Relaxed surfaces of GeMgO3 (C2/m)

Miller indices refer to the conventional cell with roughly a = 12.6 Å, b = 3.0 Å, c = 5.8 Å, beta = 101.8°. A slab's termination, or an adsorbate's site, needn't be the most stable one. Unless it was free, the lattice is the bulk crystal's, which may come from another functional.

A (100) slab (6 Ge, 6 Mg and 18 O atoms), relaxed in r2SCAN:
30
Lattice="3.0275 0 0 0 5.7899 0 0 0 32.5038" pbc="T T F"
O 0 2.814 7.092
Ge 1.514 2.998 8.016
O 1.514 4.609 8.685
Mg 0 0.098 8.999
O 1.514 1.559 9.065
O 0 0.272 11.057
Mg 1.514 1.756 11.145
O 0 3.075 11.231
Ge 0 4.599 12.007
O 1.514 4.685 12.998
O 1.514 1.675 13.327
Ge 0 1.757 14.325
O 0 3.296 15.077
Mg 1.514 4.617 15.139
O 0 0.286 15.264
O 1.514 4.781 17.24
Mg 0 0.45 17.365
O 1.514 1.771 17.427
Ge 1.514 3.31 18.179
O 0 3.392 19.177
O 0 0.382 19.506
Ge 1.514 0.468 20.497
O 1.514 1.992 21.272
Mg 0 3.311 21.359
O 1.514 4.795 21.447
O 0 3.508 23.439
Mg 1.514 4.969 23.505
O 0 0.458 23.818
Ge 0 2.069 24.488
O 1.514 2.253 25.412
